Relaxed structures: P63/mmc Zr(0001) on I-42d SiO2(101)

9 cells of Zr(0001) on 4 of SiO2(101), with [2-1-10] along [010]; the film is strained by +4.5% and +0.6% in the plane and −1.8% along its normal. The learned potential PET-MAD placed the film on the substrate, for up to three pairs of terminations. DFT then relaxed up to 6 Å on each side of the interface, with the rest of the substrate held and the rest of the film rigid, and the same atoms of each slab alone.

The strained slab of P63/mmc Zr(0001) alone (Zr45), relaxed in r2SCAN+rVV10:
45
Lattice="-9.7713 0 0 -4.8856 -8.7825 0 0 0 23.04" pbc="T T F"
Zr -10.935 -7.353 6.555
Zr -7.665 -7.349 6.554
Zr -4.423 -7.343 6.554
Zr -9.306 -4.414 6.555
Zr -6.048 -4.424 6.555
Zr -2.783 -4.418 6.554
Zr -7.667 -1.496 6.553
Zr -4.418 -1.486 6.552
Zr -1.166 -1.502 6.555
Zr -12.547 -6.328 8.945
Zr -9.288 -6.33 8.941
Zr -6.032 -6.327 8.948
Zr -10.917 -3.404 8.949
Zr -7.66 -3.401 8.945
Zr -4.402 -3.397 8.942
Zr -9.29 -0.475 8.94
Zr -6.031 -0.474 8.946
Zr -2.775 -0.473 8.945
Zr -10.923 -7.382 11.523
Zr -7.666 -7.382 11.523
Zr -4.409 -7.382 11.523
Zr -9.294 -4.454 11.523
Zr -6.037 -4.454 11.523
Zr -2.78 -4.454 11.523
Zr -7.666 -1.527 11.523
Zr -4.409 -1.527 11.523
Zr -1.151 -1.527 11.523
Zr -12.556 -6.337 14.099
Zr -9.299 -6.337 14.099
Zr -6.042 -6.337 14.099
Zr -10.928 -3.41 14.099
Zr -7.671 -3.41 14.099
Zr -4.414 -3.41 14.099
Zr -9.299 -0.482 14.099
Zr -6.042 -0.482 14.099
Zr -2.785 -0.482 14.099
Zr -10.935 -7.364 16.488
Zr -7.677 -7.364 16.488
Zr -4.42 -7.364 16.488
Zr -9.306 -4.437 16.488
Zr -6.049 -4.437 16.488
Zr -2.792 -4.437 16.488
Zr -7.677 -1.509 16.488
Zr -4.42 -1.509 16.488
Zr -1.163 -1.509 16.488

The interface (O80Si40Zr45), relaxed in r2SCAN+rVV10:
165
Lattice="-9.7713 0 0 -4.8856 -8.7825 0 0 0 44.8" pbc="T T F"
O -11.681 -6.268 6.73
O -6.796 -6.268 6.73
Si -12.254 -6.561 8.122
Si -7.369 -6.561 8.122
O -13.494 -7.641 8.3
O -8.608 -7.641 8.3
O -11.11 -3.245 8.332
O -6.225 -3.245 8.332
Si -10.04 -2.191 8.785
Si -5.154 -2.191 8.785
O -5.521 -0.689 8.82
O -0.635 -0.689 8.82
O -8.03 -5.207 8.908
O -3.144 -5.207 8.908
O -8.594 -2.635 9.157
O -3.708 -2.635 9.157
Si -9.822 -7.939 9.279
Si -4.936 -7.939 9.279
O -11.121 -7.025 9.268
O -6.236 -7.025 9.268
Si -7.444 -3.815 9.297
Si -2.558 -3.815 9.297
O -14.155 -8.125 10.79
O -9.269 -8.125 10.79
O -11.702 -3.647 10.777
O -6.816 -3.647 10.777
Si -9.771 -8.154 12.324
Si -4.886 -8.154 12.324
Si -7.329 -3.762 12.324
Si -2.443 -3.762 12.324
O -8.55 -4.814 12.393
O -3.664 -4.814 12.393
O -6.107 -0.422 12.393
O -1.221 -0.422 12.393
O -10.299 -6.716 12.831
O -5.413 -6.716 12.831
O -7.856 -2.325 12.831
O -2.97 -2.325 12.831
O -13.435 -8.618 13.269
O -8.55 -8.618 13.269
Si -9.771 -5.279 13.339
Si -4.886 -5.279 13.339
O -10.993 -4.227 13.269
O -6.107 -4.227 13.269
Si -7.329 -0.887 13.339
Si -2.443 -0.887 13.339
O -9.244 -5.357 14.861
O -4.359 -5.357 14.861
O -6.801 -0.966 14.861
O -1.916 -0.966 14.861
Si -9.771 -5.436 16.384
Si -4.886 -5.436 16.384
Si -7.328 -1.044 16.384
Si -2.443 -1.044 16.384
O -10.993 -6.487 16.453
O -6.107 -6.487 16.453
O -8.55 -2.096 16.453
O -3.664 -2.096 16.453
O -12.741 -8.389 16.891
O -7.856 -8.389 16.891
O -10.299 -3.998 16.891
O -5.413 -3.998 16.891
O -8.55 -5.901 17.329
O -3.664 -5.901 17.329
O -6.107 -1.509 17.329
O -1.221 -1.509 17.329
Si -12.214 -6.952 17.399
Si -7.329 -6.952 17.399
Si -9.771 -2.561 17.399
Si -4.886 -2.561 17.399
O -11.687 -7.03 18.921
O -6.801 -7.03 18.921
O -9.244 -2.639 18.921
O -4.359 -2.639 18.921
Si -12.214 -7.109 20.444
Si -7.329 -7.109 20.444
Si -9.771 -2.718 20.444
Si -4.886 -2.718 20.444
O -13.435 -8.16 20.513
O -8.55 -8.16 20.513
O -10.993 -3.769 20.513
O -6.107 -3.769 20.513
O -12.741 -5.672 20.951
O -7.856 -5.672 20.951
O -10.298 -1.28 20.951
O -5.413 -1.28 20.951
O -10.989 -7.582 21.396
O -6.099 -7.565 21.386
Si -7.33 -4.219 21.439
O -8.56 -3.185 21.383
O -3.662 -3.177 21.383
Si -9.762 -8.635 21.457
Si -4.893 -8.634 21.458
Si -2.45 -4.232 21.487
O -4.268 0 22.941
O -6.767 -4.123 22.951
O -9.325 -0.078 22.985
O -11.842 -4.317 23.071
O -8.845 -4.953 24.198
O -4.855 -6.706 24.309
Si -7.545 -3.993 24.358
Si -9.687 -8.694 24.457
Si -14.374 -8.314 24.483
O -10.298 -7.186 24.621
Si -2.399 -3.934 24.62
O -5.899 -1.048 24.72
O -2.287 -2.342 24.822
O -7.946 -2.528 24.869
O -3.877 -4.437 25.106
Si -9.796 -5.777 25.198
O -13.027 -8.657 25.312
O -0.983 -0.079 25.334
Si -5.062 -5.506 25.353
O -6.518 -4.748 25.402
O -11.094 -4.818 25.532
O -3.543 -0.026 25.493
Si -7.224 -1.246 25.74
Si -2.222 -1.073 25.93
O -9.031 -6.033 26.629
O -5.14 -6.161 26.854
Zr -8.857 -8.065 27.786
Zr -5.552 -8.162 27.901
Zr -7.155 -5.207 27.867
Zr -10.475 -5.035 28.053
Zr -5.652 -2.121 28.117
Zr -12.121 -8.293 28.195
Zr -8.807 -2.259 28.244
Zr -3.806 -5.193 28.305
Zr -2.326 -2.223 28.383
Zr -7.197 -7.117 30.381
Zr -10.426 -7.025 30.43
Zr -4.01 -7.145 30.525
Zr -8.774 -4.218 30.508
Zr -5.573 -4.107 30.459
Zr -4.033 -1.078 30.508
Zr -0.629 -1.109 30.564
Zr -11.988 -4.195 30.665
Zr -7.182 -1.294 30.66
Zr -12.067 -8.146 33.07
Zr -8.81 -8.146 33.07
Zr -5.553 -8.146 33.07
Zr -10.438 -5.218 33.07
Zr -7.181 -5.218 33.07
Zr -3.924 -5.218 33.07
Zr -8.81 -2.291 33.07
Zr -5.553 -2.291 33.07
Zr -2.296 -2.291 33.07
Zr -13.7 -7.101 35.647
Zr -10.443 -7.101 35.647
Zr -7.186 -7.101 35.647
Zr -12.072 -4.174 35.647
Zr -8.815 -4.174 35.647
Zr -5.558 -4.174 35.647
Zr -10.443 -1.246 35.647
Zr -7.186 -1.246 35.647
Zr -3.929 -1.246 35.647
Zr -12.079 -8.128 38.036
Zr -8.821 -8.128 38.036
Zr -5.564 -8.128 38.036
Zr -10.45 -5.201 38.036
Zr -7.193 -5.201 38.036
Zr -3.936 -5.201 38.036
Zr -8.821 -2.273 38.036
Zr -5.564 -2.273 38.036
Zr -2.307 -2.273 38.036
